Relaxed structures from a DFT study of the reaction PH3(g) → PH2* + H* (dissociative adsorption) at the two atoms of one dimer (bare Si and bare Si) on clean Ge(001)-2×1, with its top layer of Si

They can include metastable forms and reference structures, such as a clean host or a free molecule. Learned potentials proposed many of the starting structures, and made any amorphous part.

A slab (Ge96H35PSi16), relaxed in r2SCAN+rVV10 with the first 64 atoms held:
148
Lattice="16.001 0 0 0 16.001 0 0 0 25" pbc="T T F"
H 2 0.829 6
H 6 0.829 6
H 10.001 0.829 6
H 14.001 0.829 6
H 2 3.171 6
H 6 3.171 6
H 10.001 3.171 6
H 14.001 3.171 6
H 2 4.829 6
H 6 4.829 6
H 10.001 4.829 6
H 14.001 4.829 6
H 2 7.171 6
H 6 7.171 6
H 10.001 7.171 6
H 14.001 7.171 6
H 2 8.83 6
H 6 8.83 6
H 10.001 8.83 6
H 14.001 8.83 6
H 2 11.172 6
H 6 11.172 6
H 10.001 11.172 6
H 14.001 11.172 6
H 2 12.83 6
H 6 12.83 6
H 10.001 12.83 6
H 14.001 12.83 6
H 2 15.172 6
H 6 15.172 6
H 10.001 15.172 6
H 14.001 15.172 6
Ge 2 2 7
Ge 6 2 7
Ge 10.001 2 7
Ge 14.001 2 7
Ge 2 6 7
Ge 6 6 7
Ge 10.001 6 7
Ge 14.001 6 7
Ge 2 10.001 7
Ge 6 10.001 7
Ge 10.001 10.001 7
Ge 14.001 10.001 7
Ge 2 14.001 7
Ge 6 14.001 7
Ge 10.001 14.001 7
Ge 14.001 14.001 7
Ge 0 2 8.414
Ge 4 2 8.414
Ge 8.001 2 8.414
Ge 12.001 2 8.414
Ge 0 6 8.414
Ge 4 6 8.414
Ge 8.001 6 8.414
Ge 12.001 6 8.414
Ge 0 10.001 8.414
Ge 4 10.001 8.414
Ge 8.001 10.001 8.414
Ge 12.001 10.001 8.414
Ge 0 14.001 8.414
Ge 4 14.001 8.414
Ge 8.001 14.001 8.414
Ge 12.001 14.001 8.414
Ge 4.019 0 9.824
Ge 7.931 0 9.819
Ge 12.018 0 9.829
Ge 15.931 0 9.817
Ge 4.055 4 9.826
Ge 7.97 3.998 9.824
Ge 12.057 4 9.823
Ge 15.98 4 9.828
Ge 4.026 8 9.821
Ge 7.947 8.001 9.822
Ge 12.026 8 9.822
Ge 15.947 8.001 9.816
Ge 4.055 12.001 9.827
Ge 7.971 12.003 9.825
Ge 12.057 12.001 9.824
Ge 15.981 12.001 9.829
Ge 1.965 -0.001 11.115
Ge 9.962 -0.001 11.124
Ge 2.024 3.999 11.144
Ge 10.017 3.996 11.128
Ge 1.979 8 11.121
Ge 9.983 8 11.131
Ge 2.024 12.002 11.145
Ge 10.017 12.005 11.13
Ge 14.023 3.997 11.347
Ge 5.99 8 11.343
Ge 13.989 8 11.337
Ge 14.023 12.003 11.348
Ge 5.976 0 11.352
Ge 13.977 0 11.352
Ge 6.018 4.001 11.353
Ge 6.019 12 11.353
Ge 2.002 1.986 12.496
Ge 10.008 1.994 12.498
Ge 2.066 6.007 12.494
Ge 10.062 5.996 12.499
Ge 2.068 9.992 12.493
Ge 10.062 10.003 12.499
Ge 2.002 14.014 12.499
Ge 10.009 14.007 12.501
Ge 6.01 1.999 12.832
Ge 14.016 1.998 12.83
Ge 5.959 6.005 12.824
Ge 13.973 6.002 12.814
Ge 5.959 9.995 12.825
Ge 13.973 9.999 12.815
Ge 6.01 14.002 12.831
Ge 14.016 14.003 12.83
Ge 0.139 1.878 14.146
Ge 8.136 1.883 14.148
Ge 3.883 2.088 14.133
Ge 11.891 2.096 14.132
Ge 0.129 6.005 14.062
Ge 8.103 5.992 14.116
Ge 0.13 9.999 14.061
Ge 8.102 10.012 14.117
Ge 3.886 13.913 14.136
Ge 11.893 13.904 14.136
Ge 0.137 14.125 14.149
Ge 11.867 5.989 14.164
Ge 3.852 6.061 14.172
Ge 3.852 9.941 14.172
Ge 11.867 10.012 14.164
Ge 8.134 14.12 14.151
Si 1.096 3.961 14.834
Si 9.126 3.953 14.833
Si 9.197 8.002 14.822
Si 1.096 12.042 14.835
Si 9.126 12.05 14.833
Si 2.961 -0.001 14.869
Si 10.973 -0.001 14.853
Si 1.081 8.002 15.071
Si 3.301 4.042 15.465
Si 11.331 4.019 15.537
Si 11.395 8.001 15.491
Si 3.302 11.959 15.466
Si 11.331 11.982 15.538
Si 0.736 0.001 15.597
Si 8.752 0.001 15.584
Si 3.41 8.001 15.62
P 0.067 7.999 17.131
H 14.656 7.996 17.153
H 0.378 6.905 17.96
H 0.375 9.092 17.963

A slab (Ge96H35PSi16), relaxed in r2SCAN+rVV10 with the first 64 atoms held:
148
Lattice="16.001 0 0 0 16.001 0 0 0 25" pbc="T T F"
H 2 0.829 6
H 6 0.829 6
H 10.001 0.829 6
H 14.001 0.829 6
H 2 3.171 6
H 6 3.171 6
H 10.001 3.171 6
H 14.001 3.171 6
H 2 4.829 6
H 6 4.829 6
H 10.001 4.829 6
H 14.001 4.829 6
H 2 7.171 6
H 6 7.171 6
H 10.001 7.171 6
H 14.001 7.171 6
H 2 8.83 6
H 6 8.83 6
H 10.001 8.83 6
H 14.001 8.83 6
H 2 11.172 6
H 6 11.172 6
H 10.001 11.172 6
H 14.001 11.172 6
H 2 12.83 6
H 6 12.83 6
H 10.001 12.83 6
H 14.001 12.83 6
H 2 15.172 6
H 6 15.172 6
H 10.001 15.172 6
H 14.001 15.172 6
Ge 2 2 7
Ge 6 2 7
Ge 10.001 2 7
Ge 14.001 2 7
Ge 2 6 7
Ge 6 6 7
Ge 10.001 6 7
Ge 14.001 6 7
Ge 2 10.001 7
Ge 6 10.001 7
Ge 10.001 10.001 7
Ge 14.001 10.001 7
Ge 2 14.001 7
Ge 6 14.001 7
Ge 10.001 14.001 7
Ge 14.001 14.001 7
Ge 0 2 8.414
Ge 4 2 8.414
Ge 8.001 2 8.414
Ge 12.001 2 8.414
Ge 0 6 8.414
Ge 4 6 8.414
Ge 8.001 6 8.414
Ge 12.001 6 8.414
Ge 0 10.001 8.414
Ge 4 10.001 8.414
Ge 8.001 10.001 8.414
Ge 12.001 10.001 8.414
Ge 0 14.001 8.414
Ge 4 14.001 8.414
Ge 8.001 14.001 8.414
Ge 12.001 14.001 8.414
Ge 4.016 0 9.829
Ge 7.928 0 9.819
Ge 12.017 0 9.822
Ge 15.928 0 9.819
Ge 4.07 3.998 9.816
Ge 7.989 3.999 9.827
Ge 12.064 4.001 9.83
Ge 15.977 4.001 9.828
Ge 4.011 8 9.825
Ge 7.944 8.001 9.818
Ge 12.025 8 9.822
Ge 15.925 8.001 9.82
Ge 4.07 12.003 9.817
Ge 7.99 12.002 9.827
Ge 12.064 12 9.83
Ge 15.978 12 9.829
Ge 1.959 -0.001 11.123
Ge 9.964 -0.001 11.114
Ge 2.037 3.999 11.117
Ge 10.031 3.998 11.146
Ge 1.957 8 11.124
Ge 9.977 8 11.121
Ge 2.037 12.001 11.117
Ge 10.031 12.002 11.147
Ge 13.97 0 11.35
Ge 6.031 3.987 11.341
Ge 5.976 8 11.333
Ge 6.031 12.013 11.341
Ge 5.971 0 11.355
Ge 14.025 4.011 11.363
Ge 13.976 8 11.356
Ge 14.025 11.989 11.364
Ge 2.002 2.002 12.492
Ge 9.999 1.984 12.496
Ge 1.999 5.996 12.494
Ge 10.062 6.007 12.495
Ge 1.999 10.004 12.493
Ge 10.063 9.992 12.495
Ge 2.003 13.998 12.495
Ge 9.999 14.016 12.5
Ge 6.006 1.998 12.838
Ge 14.006 1.999 12.827
Ge 5.981 5.996 12.798
Ge 13.978 6.008 12.848
Ge 5.98 10.004 12.799
Ge 13.979 9.992 12.849
Ge 6.006 14.002 12.837
Ge 14.007 14.002 12.826
Ge 0.131 1.899 14.138
Ge 8.134 1.873 14.146
Ge 3.874 2.105 14.136
Ge 11.882 2.085 14.132
Ge 3.873 5.89 14.136
Ge 8.125 5.999 14.068
Ge 0.12 6.102 14.132
Ge 0.121 9.9 14.132
Ge 8.126 10.003 14.067
Ge 3.873 10.112 14.136
Ge 3.876 13.896 14.138
Ge 11.884 13.917 14.134
Ge 0.13 14.102 14.139
Ge 8.133 14.129 14.148
Ge 11.855 6.06 14.165
Ge 11.856 9.94 14.165
Si 9.089 3.954 14.837
Si 2.97 8.001 14.844
Si 9.087 12.047 14.838
Si 2.963 0 14.851
Si 10.956 0 14.869
Si 1.041 4.004 14.854
Si 1.042 11.998 14.855
Si 9.076 8.001 15.064
Si 11.295 4.044 15.453
Si 0.752 8.001 15.547
Si 11.294 11.957 15.451
Si 0.741 0 15.568
Si 8.73 0.001 15.602
Si 3.269 3.998 15.579
Si 11.403 8.001 15.603
Si 3.27 12.004 15.58
P 8.17 7.999 17.172
H 6.764 7.996 17.303
H 8.536 6.906 17.979
H 8.532 9.091 17.982
